Relaxed structures from a DFT study of these cases:
- (ethylcyclopentadienyl)(pyrrolyl)ruthenium adsorbed on a full inhibitor layer of bis(dimethylamino)dimethylsilane (bound by SiMe2(NMe2)2 + H* → SiC4H12N* + C2H7N; 2.1 per nm²) on amorphous SiO2 with 4.1 OH per nm²
- the reaction O-[C4H12NSi]* + Ru(EtCp)(NC4H4) → O-Ru(NC4H4)* + [C4H12NSi]EtCp (Ru(EtCp)(NC4H4) = (ethylcyclopentadienyl)(pyrrolyl)ruthenium) at a full inhibitor layer of bis(dimethylamino)dimethylsilane (bound by SiMe2(NMe2)2 + H* → SiC4H12N* + C2H7N; 2.1 per nm²) on amorphous SiO2 with 4.1 OH per nm²
- the reaction O-H* + Ru(EtCp)(NC4H4) → O-Ru(EtCp)* + pyrrole (Ru(EtCp)(NC4H4) = (ethylcyclopentadienyl)(pyrrolyl)ruthenium) at a full inhibitor layer of bis(dimethylamino)dimethylsilane (bound by SiMe2(NMe2)2 + H* → SiC4H12N* + C2H7N; 2.1 per nm²) on amorphous SiO2 with 4.1 OH per nm²
- (ethylcyclopentadienyl)(pyrrolyl)ruthenium adsorbed on a full inhibitor layer of bis(dimethylamino)dimethylsilane (bound by SiMe2(NMe2)2 + H* → SiC4H12N* + C2H7N; 2.1 per nm²), less one molecule per cell, on amorphous SiO2 with 4.1 OH per nm²
- the reaction O-[C4H12NSi]* + Ru(EtCp)(NC4H4) → O-Ru(NC4H4)* + [C4H12NSi]EtCp (Ru(EtCp)(NC4H4) = (ethylcyclopentadienyl)(pyrrolyl)ruthenium) at a full inhibitor layer of bis(dimethylamino)dimethylsilane (bound by SiMe2(NMe2)2 + H* → SiC4H12N* + C2H7N; 2.1 per nm²), less one molecule per cell, on amorphous SiO2 with 4.1 OH per nm²
- the reaction O-H* + Ru(EtCp)(NC4H4) → O-Ru(EtCp)* + pyrrole (Ru(EtCp)(NC4H4) = (ethylcyclopentadienyl)(pyrrolyl)ruthenium) at a full inhibitor layer of bis(dimethylamino)dimethylsilane (bound by SiMe2(NMe2)2 + H* → SiC4H12N* + C2H7N; 2.1 per nm²), less one molecule per cell, on amorphous SiO2 with 4.1 OH per nm²

They can include metastable forms and reference structures, such as a clean host or a free molecule. Learned potentials proposed many of the starting structures, and made any amorphous part.

A slab (C23H58N4O60RuSi32), relaxed in r2SCAN+rVV10 with the first 34 atoms held:
178
Lattice="12.0481 0 0 -0.1842 12.0409 0 0 0 30" pbc="T T F"
H 6.495 8.504 6
H 1.397 2.37 6.221
H 5.891 4.253 6.189
H 11.44 11.547 6.236
O 0.269 11.591 6.618
O 0.771 2.226 6.933
O 8.161 3.645 7.092
H 10.633 4.226 7.212
Si 6.606 3.958 7.436
Si 6.571 8.685 7.449
Si 0.771 0.764 7.654
O 7.192 10.182 7.744
H 2.94 4.14 7.884
Si 9.444 3.98 8.027
O 5.941 2.668 8.148
O 7.549 7.546 8.092
O 5.076 8.57 8.086
O 2.237 0.405 8.21
O 6.488 5.182 8.481
O 9.145 0.083 8.704
O 11.695 0.874 8.784
O 9.067 5.368 8.81
O 3.884 10.753 8.875
O 9.703 2.679 8.951
Si 7.654 6.183 8.968
Si 7.948 10.878 9.001
Si 3.326 0.06 9.346
Si 10.2 1.178 9.301
Si 4.285 9.267 9.312
O 8.806 9.659 9.647
O 2.968 8.441 9.835
O 6.863 11.426 10.101
O 5.329 9.28 10.562
O 2.308 11.819 10.685
Si 3.019 4.296 9.335
O 3.019 5.892 9.471
O 4.476 1.162 9.662
Si 5.373 2.512 9.673
O 4.39 3.743 9.993
O 1.808 3.603 10.165
O 7.306 6.47 10.514
Si 2.849 7.024 10.58
O 6.546 2.618 10.813
O 10.331 1.071 10.902
Si 9.193 9.477 11.213
O 1.407 6.797 11.286
O 10.674 10.028 11.45
O 11.737 3.226 11.559
O 4.133 7.039 11.585
Si 1.303 3.313 11.681
O 9.016 7.968 11.732
Si 7.088 11.479 11.706
Si 10.48 2.298 11.949
O 9.063 3.14 11.872
Si 4.973 8.403 11.921
O 7.966 0.838 12.044
Si 7.598 2.402 12.035
Si 7.673 7.083 11.957
Si 2.007 0.299 12.133
O 8.148 10.335 12.107
O 1.994 1.934 12.225
O 0.304 11.861 12.317
O 6.409 7.957 12.522
O 1.654 4.584 12.654
Si 1.127 6.131 12.745
Si 11.436 10.615 12.745
O 5.832 11.336 12.711
O 3.987 9.254 12.874
O 8 5.936 13.017
O 0.328 9.39 13.219
H 5.08 5.513 13.342
O 11.646 6.188 13.294
O 2.725 11.609 13.266
O 10.761 1.772 13.438
O 7.096 2.731 13.537
H 9.271 3.867 13.676
O 1.902 7.166 13.75
O 10.362 11.197 13.826
Si 3.352 10.276 13.963
H 5.068 3.908 14.063
C 4.815 4.953 14.242
Si 1.121 8.499 14.316
H 7.868 10.182 14.256
H 3.731 5.032 14.354
Si 5.931 11.302 14.368
Si 10.297 0.641 14.501
Si 8.517 5.701 14.543
O 9.257 4.258 14.559
O 8.746 0.949 14.814
O 7.112 10.308 14.84
O 6.2 0.752 14.947
Si 7.395 1.853 14.92
Si 11.261 6.532 14.87
O 2.266 9.487 14.884
O 4.537 10.725 14.945
O 9.665 6.786 14.962
O -0.019 7.927 15.309
O 7.279 5.861 15.546
H 5.435 8.102 15.61
Si 5.649 5.661 15.736
O 11.172 0.722 15.84
O 11.833 5.364 15.793
H 1.617 0.385 16.019
H 3.875 7.353 15.956
H 3.997 3.326 16.163
C 4.943 7.314 16.187
H 10.631 9.704 16.249
O 7.397 2.708 16.256
H 6.694 3.405 16.494
H 1.584 3.242 16.644
H 9.072 10.401 16.728
H 2.323 11.197 16.941
C 1.882 0.055 17.024
N 5.555 4.466 17.015
C 10.124 10.296 17.012
H -0.005 2.652 17.067
C 4.378 3.61 17.145
H 5.874 9.993 17.067
H 5.065 7.547 17.248
H 9.894 3.611 17.309
H 2.313 6.232 17.336
Si 10.927 11.948 17.288
C 0.78 3.342 17.376
H 8.885 5.044 17.419
Si 0.146 5.079 17.394
H 2.497 0.845 17.482
H 4.648 2.69 17.674
H 3.575 4.101 17.707
H 1.042 7.346 17.829
N 0.509 11.848 17.808
C 1.411 6.324 17.947
H 7.426 7.958 17.892
H 10.139 9.716 17.94
H 9.137 1.169 18.032
C 9.619 4.438 17.964
C 6.451 9.968 17.977
H 6.605 0.93 18.145
H 6.888 5.564 18.224
H 5.049 0.155 18.335
H 1.155 3.018 18.349
C 6.044 4.884 18.335
N 10.779 5.225 18.347
C 7.264 8.884 18.422
C 10.076 0.863 18.506
H 9.772 7.089 18.498
C 6.016 0.303 18.827
H 9.115 4.019 18.845
H 3.031 8.681 18.772
H 10.579 1.759 18.871
H 6.392 4.008 18.893
H 5.266 5.396 18.911
H 1.712 6.183 18.987
C 6.507 11.014 18.95
C 10.413 6.413 19.088
H 1.343 10.414 19.118
C 0.797 11.368 19.138
H 9.813 0.24 19.365
H 11.297 6.969 19.398
H 1.594 0.048 19.701
C 3.594 8.634 19.692
C 7.831 9.246 19.681
H -0.123 11.207 19.705
Ru 5.665 9.219 19.852
H 5.252 1.944 20.019
H 9.854 6.14 19.993
N 4.312 7.497 20.014
C 7.36 10.556 20.009
C 5.832 1.029 20.153
H 8.492 8.639 20.28
H 6.794 1.311 20.585
C 3.691 9.614 20.721
H 3.216 10.582 20.74
H 5.31 0.398 20.876
H 7.602 11.108 20.905
C 4.886 7.753 21.245
H 5.486 7.002 21.737
C 4.528 9.045 21.724
H 4.817 9.491 22.662

A slab (C23H58N4O60RuSi32), relaxed in r2SCAN+rVV10 with the first 34 atoms held:
178
Lattice="12.0481 0 0 -0.1842 12.0409 0 0 0 30" pbc="T T F"
H 6.495 8.504 6
H 1.397 2.37 6.221
H 5.891 4.253 6.189
H 11.44 11.547 6.236
O 0.269 11.591 6.618
O 0.771 2.226 6.933
O 8.161 3.645 7.092
H 10.633 4.226 7.212
Si 6.606 3.958 7.436
Si 6.571 8.685 7.449
Si 0.771 0.764 7.654
O 7.192 10.182 7.744
H 2.94 4.14 7.884
Si 9.444 3.98 8.027
O 5.941 2.668 8.148
O 7.549 7.546 8.092
O 5.076 8.57 8.086
O 2.237 0.405 8.21
O 6.488 5.182 8.481
O 9.145 0.083 8.704
O 11.695 0.874 8.784
O 9.067 5.368 8.81
O 3.884 10.753 8.875
O 9.703 2.679 8.951
Si 7.654 6.183 8.968
Si 7.948 10.878 9.001
Si 3.326 0.06 9.346
Si 10.2 1.178 9.301
Si 4.285 9.267 9.312
O 8.806 9.659 9.647
O 2.968 8.441 9.835
O 6.863 11.426 10.101
O 5.329 9.28 10.562
O 2.308 11.819 10.685
Si 3.009 4.298 9.334
O 3.008 5.893 9.472
O 4.471 1.164 9.66
Si 5.363 2.516 9.668
O 4.379 3.746 9.988
O 1.799 3.611 10.169
O 7.306 6.465 10.515
Si 2.849 7.027 10.579
O 6.526 2.628 10.807
O 10.345 1.084 10.902
Si 9.185 9.471 11.215
O 1.408 6.813 11.291
O 10.676 10 11.448
O 11.722 3.254 11.561
O 4.131 7.042 11.585
Si 1.285 3.319 11.681
Si 7.095 11.495 11.705
O 9.047 3.159 11.771
O 9.005 7.963 11.751
Si 10.451 2.336 11.938
Si 4.98 8.401 11.921
O 7.964 0.86 12.03
Si 7.61 2.432 12.001
Si 7.673 7.06 11.963
Si 2.002 0.301 12.13
O 8.152 10.348 12.105
O 1.974 1.937 12.226
O 0.305 11.847 12.309
O 6.409 7.936 12.525
O 1.632 4.593 12.661
Si 1.117 6.142 12.741
Si 11.438 10.603 12.735
O 5.842 11.362 12.721
O 4.003 9.261 12.876
O 7.987 5.886 13.008
H 5.126 5.509 13.218
O 0.322 9.381 13.231
O 11.625 6.223 13.27
O 2.722 11.61 13.263
O 10.751 1.785 13.422
O 7.109 2.761 13.509
O 1.883 7.158 13.773
O 10.36 11.187 13.809
H 5.013 3.917 13.956
Si 3.36 10.284 13.959
C 4.801 4.975 14.111
H 3.719 5.102 14.184
Si 1.12 8.506 14.332
H 7.914 10.277 14.342
Si 5.934 11.327 14.376
Si 10.293 0.636 14.463
O 9.33 4.175 14.537
Si 8.535 5.596 14.505
O 8.731 0.907 14.756
Si 11.222 6.57 14.832
Si 7.417 1.859 14.855
O 9.615 6.76 14.92
O 2.284 9.478 14.881
O 7.102 10.32 14.856
O 4.538 10.75 14.944
O 6.21 0.782 14.961
H 10.175 4.154 15.005
O -0.038 7.925 15.32
H 5.883 8.108 15.375
O 7.287 5.525 15.522
Si 5.603 5.646 15.636
H 4.194 7.638 15.627
O 11.702 5.329 15.74
O 11.13 0.726 15.828
H 3.932 3.311 15.905
C 5.225 7.435 15.93
H 7.47 3.698 16.123
H 10.27 9.604 16.079
H 1.672 0.86 16.159
O 7.416 2.735 16.201
H 2.653 11.623 16.542
H 1.455 3.19 16.573
H 8.939 10.582 16.727
C 1.952 0.115 16.904
C 4.384 3.441 16.889
C 9.968 10.254 16.901
H 11.892 2.666 17.014
N 5.097 4.702 16.971
H 5.299 7.69 16.99
H 5.043 2.585 17.073
H 2.459 5.932 17.053
H 5.84 9.906 17.136
N 0.681 11.215 17.113
Si 11.084 11.718 17.118
C 0.662 3.321 17.312
Si 0.168 5.097 17.324
H 1.389 7.263 17.51
H 1.937 9.59 17.505
H 3.58 3.418 17.635
H 8.918 5.164 17.741
C 1.609 6.209 17.686
H 2.248 0.64 17.827
H 9.88 3.676 17.804
H 9.942 9.654 17.814
H 5.158 0.21 17.874
C 6.422 9.994 18.039
C 1.087 10.111 17.966
H 6.653 1.09 18.101
H 0.271 9.393 18.074
H 7.438 8.003 18.196
H 1.043 2.986 18.278
C 9.701 4.631 18.303
C 5.637 4.934 18.295
N 10.923 5.412 18.401
H 6.108 5.917 18.363
H 9.676 0.95 18.507
H 9.996 7.324 18.459
C 5.955 0.405 18.599
C 10.703 0.595 18.64
H 6.386 4.175 18.569
C 7.254 8.985 18.608
H 1.928 6.095 18.726
H 11.329 1.449 18.898
C 6.479 11.158 18.87
H 4.838 4.891 19.047
C 10.7 6.699 19.03
H 1.408 10.435 18.966
H 11.636 7.247 19.134
H 3.149 8.402 19.092
H 9.299 4.412 19.3
H 10.516 11.952 19.494
H 4.879 2.009 19.576
C 5.373 1.073 19.84
C 7.834 9.518 19.801
H 10.279 6.563 20.034
C 3.706 8.61 19.993
Ru 5.683 9.476 20.015
C 7.36 10.858 19.959
H 4.643 0.414 20.313
H 4.788 6.705 20.477
H 8.519 9.004 20.459
H 6.152 1.305 20.57
N 3.611 9.842 20.615
C 4.554 7.728 20.723
H 7.62 11.526 20.766
C 4.411 9.754 21.739
C 5.01 8.468 21.85
H 4.491 10.588 22.42
H 5.663 8.123 22.636

A slab (C23H58N4O60RuSi32), relaxed in r2SCAN+rVV10 with the first 34 atoms held:
178
Lattice="12.0481 0 0 -0.1842 12.0409 0 0 0 30" pbc="T T F"
H 6.495 8.504 6
H 1.397 2.37 6.221
H 5.891 4.253 6.189
H 11.44 11.547 6.236
O 0.269 11.591 6.618
O 0.771 2.226 6.933
O 8.161 3.645 7.092
H 10.633 4.226 7.212
Si 6.606 3.958 7.436
Si 6.571 8.685 7.449
Si 0.771 0.764 7.654
O 7.192 10.182 7.744
H 2.94 4.14 7.884
Si 9.444 3.98 8.027
O 5.941 2.668 8.148
O 7.549 7.546 8.092
O 5.076 8.57 8.086
O 2.237 0.405 8.21
O 6.488 5.182 8.481
O 9.145 0.083 8.704
O 11.695 0.874 8.784
O 9.067 5.368 8.81
O 3.884 10.753 8.875
O 9.703 2.679 8.951
Si 7.654 6.183 8.968
Si 7.948 10.878 9.001
Si 3.326 0.06 9.346
Si 10.2 1.178 9.301
Si 4.285 9.267 9.312
O 8.806 9.659 9.647
O 2.968 8.441 9.835
O 6.863 11.426 10.101
O 5.329 9.28 10.562
O 2.308 11.819 10.685
Si 3.016 4.296 9.336
O 3.014 5.892 9.471
O 4.475 1.163 9.662
Si 5.371 2.513 9.672
O 4.387 3.744 9.992
O 1.806 3.604 10.168
O 7.307 6.469 10.515
Si 2.849 7.024 10.581
O 6.544 2.623 10.811
O 10.331 1.074 10.902
Si 9.196 9.477 11.212
O 1.409 6.801 11.292
O 10.681 10.019 11.447
O 11.735 3.229 11.563
O 4.137 7.035 11.581
Si 1.302 3.315 11.684
O 9.015 7.968 11.734
Si 7.092 11.478 11.705
O 9.06 3.141 11.876
Si 4.973 8.402 11.918
O 7.963 0.841 12.039
Si 10.478 2.3 11.951
Si 7.595 2.405 12.033
Si 7.672 7.085 11.958
Si 2.008 0.298 12.135
O 8.156 10.34 12.105
O 1.991 1.934 12.227
O 0.306 11.857 12.32
O 6.408 7.959 12.522
O 1.652 4.587 12.658
Si 11.437 10.611 12.746
O 5.837 11.33 12.711
Si 1.126 6.135 12.75
O 3.982 9.254 12.863
O 7.992 5.94 13.025
O 0.323 9.387 13.231
O 11.644 6.196 13.295
O 2.729 11.609 13.266
O 10.76 1.774 13.441
H 4.992 5.579 13.415
O 7.088 2.732 13.534
H 9.265 3.872 13.684
O 1.897 7.167 13.76
O 10.351 11.195 13.814
Si 3.354 10.273 13.956
H 5.099 3.946 14.064
C 4.8 4.967 14.299
Si 1.12 8.503 14.331
H 7.9 10.216 14.308
Si 5.934 11.296 14.367
Si 10.287 0.636 14.492
H 3.718 4.983 14.459
Si 8.515 5.709 14.549
O 9.253 4.266 14.565
O 8.733 0.939 14.793
O 6.19 0.749 14.941
Si 7.386 1.847 14.914
Si 11.26 6.537 14.871
O 2.278 9.482 14.882
O 7.109 10.301 14.851
O 4.543 10.711 14.94
O 9.665 6.795 14.962
O -0.019 7.926 15.325
O 7.286 5.871 15.563
H 5.426 8.104 15.675
O 11.143 0.703 15.845
O 11.82 5.362 15.789
Si 5.661 5.664 15.782
H 3.878 7.342 16.039
H 10.27 9.586 16.082
H 1.726 0.8 16.223
H 4.038 3.308 16.237
O 7.399 2.694 16.253
C 4.949 7.308 16.255
H 1.662 3.281 16.504
H 6.708 3.397 16.506
H 2.667 11.526 16.603
H 8.936 10.573 16.707
H 0.098 2.58 16.861
C 9.959 10.237 16.9
C 1.97 0.031 16.956
N 5.597 4.463 17.058
H 5.805 9.975 17.125
N 0.674 11.153 17.119
Si 11.085 11.69 17.128
C 0.847 3.28 17.231
C 4.419 3.614 17.212
H 2.32 6.136 17.342
H 5.087 7.539 17.315
H 10.034 3.298 17.446
H 8.95 4.679 17.392
Si 0.158 4.987 17.361
H 1.885 9.491 17.491
H 4.69 2.705 17.761
H 3.617 4.116 17.765
H 9.91 9.634 17.809
H 2.253 0.532 17.897
H 1.066 7.236 17.893
H 7.402 7.952 17.903
C 1.033 10.016 17.94
C 9.698 4.167 18.011
C 1.423 6.208 17.964
H 0.201 9.313 18.005
C 6.419 9.957 18.011
H 6.66 0.958 18.221
H 1.238 2.909 18.18
H 6.987 5.529 18.232
H 5.097 0.176 18.304
H 9.706 6.861 18.346
C 6.122 4.878 18.366
N 10.811 5.041 18.352
C 7.255 8.882 18.431
H 9.704 0.901 18.559
C 10.746 0.579 18.654
C 6.036 0.309 18.851
H 11.352 1.463 18.855
H 9.193 3.809 18.917
H 6.455 3.995 18.922
H 5.375 5.416 18.959
H 1.725 6.016 18.997
C 10.361 6.259 18.998
H 3.122 8.357 18.978
H 1.323 10.301 18.965
C 6.519 11.016 18.967
H 11.208 6.878 19.295
H 10.621 11.963 19.527
C 7.882 9.264 19.655
H 9.789 6.019 19.902
C 3.7 8.468 19.881
Ru 5.727 9.228 19.938
C 7.427 10.578 19.986
H 5.223 1.922 20.053
C 5.777 0.992 20.188
H 8.58 8.67 20.225
N 4.509 7.438 20.323
H 6.711 1.239 20.696
H 3.172 10.49 20.696
H 5.2 0.34 20.848
C 3.725 9.569 20.784
H 7.719 11.145 20.857
C 5.067 7.883 21.506
C 4.61 9.191 21.834
H 5.724 7.245 22.076
H 4.868 9.766 22.708

A slab (C12H45N3O60Si32), relaxed in r2SCAN+rVV10 with the first 34 atoms held:
152
Lattice="12.0481 0 0 -0.1842 12.0409 0 0 0 27.5" pbc="T T F"
H 6.495 8.504 6
H 1.397 2.37 6.221
H 5.891 4.253 6.189
H 11.44 11.547 6.235
O 0.269 11.591 6.618
O 0.771 2.226 6.933
O 8.161 3.645 7.092
H 10.633 4.226 7.212
Si 6.606 3.958 7.436
Si 6.571 8.685 7.449
Si 0.771 0.764 7.654
O 7.192 10.182 7.743
H 2.94 4.14 7.884
Si 9.444 3.98 8.027
O 5.941 2.668 8.148
O 7.549 7.546 8.092
O 5.076 8.57 8.086
O 2.237 0.405 8.21
O 6.488 5.182 8.481
O 9.145 0.083 8.704
O 11.695 0.874 8.784
O 9.067 5.368 8.81
O 3.884 10.753 8.875
O 9.703 2.679 8.951
Si 7.654 6.183 8.968
Si 7.948 10.878 9
Si 3.326 0.06 9.347
Si 10.2 1.178 9.301
Si 4.285 9.267 9.312
O 8.806 9.659 9.647
O 2.968 8.441 9.835
O 6.863 11.426 10.101
O 5.329 9.28 10.562
O 2.308 11.819 10.685
Si 3.016 4.295 9.336
O 3.02 5.891 9.468
O 4.476 1.162 9.662
Si 5.371 2.512 9.671
O 4.386 3.741 9.994
O 1.805 3.606 10.169
O 7.305 6.469 10.515
Si 2.854 7.023 10.578
O 6.549 2.626 10.805
O 10.33 1.071 10.903
Si 9.196 9.475 11.212
O 1.415 6.797 11.286
O 10.682 10.013 11.448
O 11.736 3.223 11.569
O 4.141 7.034 11.579
Si 1.303 3.312 11.686
O 9.013 7.966 11.733
Si 7.09 11.476 11.707
O 9.065 3.135 11.883
Si 4.974 8.403 11.918
O 7.957 0.842 12.042
Si 10.482 2.291 11.957
Si 7.593 2.407 12.032
Si 7.67 7.084 11.958
Si 2.004 0.295 12.134
O 8.158 10.34 12.105
O 1.99 1.93 12.227
O 0.302 11.854 12.32
O 6.408 7.962 12.522
O 1.657 4.584 12.659
Si 1.133 6.134 12.746
Si 11.436 10.605 12.748
O 5.84 11.324 12.718
O 3.984 9.253 12.864
O 7.984 5.939 13.024
O 0.326 9.386 13.235
O 11.647 6.2 13.28
O 2.724 11.604 13.265
O 10.768 1.759 13.445
O 7.076 2.745 13.528
H 4.915 5.719 13.55
H 9.277 3.875 13.649
O 1.9 7.164 13.759
O 10.343 11.182 13.814
Si 3.354 10.272 13.957
H 5.029 4.07 14.155
Si 1.124 8.501 14.333
H 7.892 10.216 14.325
C 4.753 5.091 14.428
Si 5.929 11.301 14.377
Si 10.278 0.623 14.493
O 9.277 4.26 14.535
Si 8.533 5.7 14.537
H 3.68 5.116 14.637
O 8.727 0.948 14.783
O 6.184 0.761 14.935
Si 7.38 1.857 14.904
Si 11.267 6.536 14.857
O 9.674 6.795 14.944
O 2.286 9.473 14.883
O 7.107 10.316 14.874
O 4.537 10.718 14.941
O -0.014 7.919 15.325
O 7.329 5.843 15.577
H 5.442 8.156 15.637
O 11.822 5.351 15.764
O 11.119 0.668 15.856
Si 5.713 5.73 15.874
H 1.735 0.662 16.233
O 7.409 2.706 16.243
H 1.739 3.287 16.234
H 10.112 9.569 16.21
H 4.086 3.359 16.336
C 5.164 7.421 16.398
H 6.749 3.417 16.509
H 4.082 7.481 16.54
H 0.22 2.52 16.657
H 2.637 11.371 16.66
H 8.841 10.659 16.78
C 0.974 3.222 17.013
C 9.841 10.274 16.998
C 1.751 11.929 16.974
N 5.643 4.522 17.142
N 0.616 11.027 17.087
Si 11.062 11.665 17.147
H 2.366 6.099 17.236
H 10.102 3.232 17.265
C 4.481 3.655 17.307
Si 0.244 4.895 17.286
H 5.647 7.732 17.328
H 9.054 4.637 17.387
H 1.798 9.361 17.538
H 4.774 2.743 17.838
H 2.182 0.383 17.928
H 1.437 2.809 17.911
C 9.8 4.043 17.929
H 3.679 4.137 17.879
C 1.503 6.113 17.908
H 1.122 7.133 17.921
H 0.086 9.188 17.946
H 9.767 9.714 17.934
C 0.923 9.888 17.933
N 10.942 4.846 18.34
H 7.073 5.558 18.291
C 6.218 4.895 18.434
H 9.869 6.664 18.618
C 10.885 0.618 18.679
H 9.851 0.973 18.678
H 11.535 1.489 18.78
H 9.304 3.599 18.801
H 1.857 5.863 18.911
H 6.57 4.002 18.959
H 1.153 10.175 18.973
H 5.483 5.403 19.072
C 10.542 5.975 19.156
H 11.412 6.541 19.49
H 10.836 12.035 19.567
H 10.008 5.626 20.047

A slab (C12H45N3O60Si32), relaxed in r2SCAN+rVV10 with the first 34 atoms held:
152
Lattice="12.0481 0 0 -0.1842 12.0409 0 0 0 27.5" pbc="T T F"
H 6.495 8.504 6
H 1.397 2.37 6.221
H 5.891 4.253 6.189
H 11.44 11.547 6.235
O 0.269 11.591 6.618
O 0.771 2.226 6.933
O 8.161 3.645 7.092
H 10.633 4.226 7.212
Si 6.606 3.958 7.436
Si 6.571 8.685 7.449
Si 0.771 0.764 7.654
O 7.192 10.182 7.743
H 2.94 4.14 7.884
Si 9.444 3.98 8.027
O 5.941 2.668 8.148
O 7.549 7.546 8.092
O 5.076 8.57 8.086
O 2.237 0.405 8.21
O 6.488 5.182 8.481
O 9.145 0.083 8.704
O 11.695 0.874 8.784
O 9.067 5.368 8.81
O 3.884 10.753 8.875
O 9.703 2.679 8.951
Si 7.654 6.183 8.968
Si 7.948 10.878 9
Si 3.326 0.06 9.347
Si 10.2 1.178 9.301
Si 4.285 9.267 9.312
O 8.806 9.659 9.647
O 2.968 8.441 9.835
O 6.863 11.426 10.101
O 5.329 9.28 10.562
O 2.308 11.819 10.685
Si 3.016 4.295 9.335
O 3.022 5.891 9.467
O 4.477 1.161 9.663
Si 5.371 2.512 9.671
O 4.385 3.74 9.994
O 1.805 3.607 10.17
O 7.305 6.469 10.515
Si 2.856 7.022 10.576
O 6.548 2.627 10.805
O 10.329 1.069 10.903
Si 9.196 9.475 11.212
O 1.416 6.797 11.283
O 10.683 10.012 11.447
O 11.736 3.22 11.572
O 4.141 7.034 11.58
Si 1.303 3.312 11.687
O 9.013 7.967 11.735
Si 7.089 11.476 11.707
O 9.065 3.134 11.884
Si 4.974 8.402 11.918
O 7.953 0.843 12.044
Si 10.481 2.288 11.958
Si 7.592 2.407 12.032
Si 7.669 7.084 11.957
Si 2.004 0.296 12.134
O 8.159 10.341 12.105
O 1.991 1.931 12.23
O 0.301 11.856 12.319
O 6.408 7.961 12.523
O 1.653 4.585 12.66
Si 1.131 6.135 12.741
Si 11.436 10.606 12.746
O 5.839 11.323 12.718
O 3.984 9.25 12.866
O 7.982 5.937 13.023
O 0.328 9.388 13.234
O 11.644 6.207 13.27
O 2.724 11.604 13.262
O 10.765 1.757 13.448
O 7.074 2.747 13.527
H 4.897 5.729 13.577
H 9.279 3.871 13.651
O 1.898 7.164 13.757
O 10.343 11.181 13.813
Si 3.353 10.272 13.957
H 5.022 4.082 14.184
Si 1.124 8.502 14.331
H 7.888 10.214 14.324
Si 5.927 11.301 14.377
Si 10.272 0.62 14.493
O 9.277 4.259 14.536
C 4.744 5.102 14.457
Si 8.534 5.698 14.535
H 3.673 5.122 14.674
O 8.721 0.946 14.78
Si 11.267 6.538 14.848
O 6.179 0.762 14.932
Si 7.376 1.858 14.902
O 9.675 6.794 14.942
O 2.286 9.472 14.884
O 7.105 10.317 14.876
O 4.535 10.718 14.942
O -0.017 7.921 15.322
O 7.333 5.844 15.579
H 5.385 8.149 15.621
O 11.827 5.347 15.745
O 11.105 0.659 15.862
Si 5.721 5.739 15.892
O 7.406 2.705 16.242
H 1.728 3.282 16.173
H 10.086 9.556 16.224
H 1.731 0.645 16.289
H 4.08 3.38 16.379
C 5.198 7.435 16.428
H 6.75 3.419 16.511
H 0.229 2.506 16.644
H 4.137 7.49 16.685
H 2.615 11.336 16.699
H 8.815 10.658 16.769
C 0.989 3.213 16.977
C 9.81 10.27 17.003
C 1.731 11.896 17.017
N 0.587 11.003 17.102
N 5.662 4.529 17.159
H 2.358 6.118 17.16
Si 11.039 11.655 17.152
H 10.122 3.216 17.262
C 4.494 3.673 17.343
Si 0.26 4.885 17.262
H 5.778 7.778 17.289
H 9.072 4.619 17.383
H 1.756 9.324 17.531
H 1.481 2.804 17.861
H 4.787 2.758 17.869
C 9.823 4.028 17.924
H 3.706 4.164 17.927
C 1.528 6.1 17.872
H 1.138 7.115 17.935
H 0.038 9.146 17.909
H 9.724 9.722 17.945
C 0.877 9.844 17.925
H 2.157 0.329 17.983
N 10.965 4.836 18.325
H 7.113 5.557 18.287
C 6.259 4.897 18.442
H 9.887 6.65 18.596
C 10.865 0.614 18.68
H 9.833 0.974 18.674
H 11.517 1.484 18.775
H 9.333 3.588 18.801
H 1.932 5.823 18.849
H 6.616 4.001 18.96
H 1.094 10.106 18.975
H 5.537 5.406 19.094
C 10.566 5.968 19.135
H 11.435 6.54 19.46
H 10.812 12.037 19.573
H 10.038 5.624 20.033
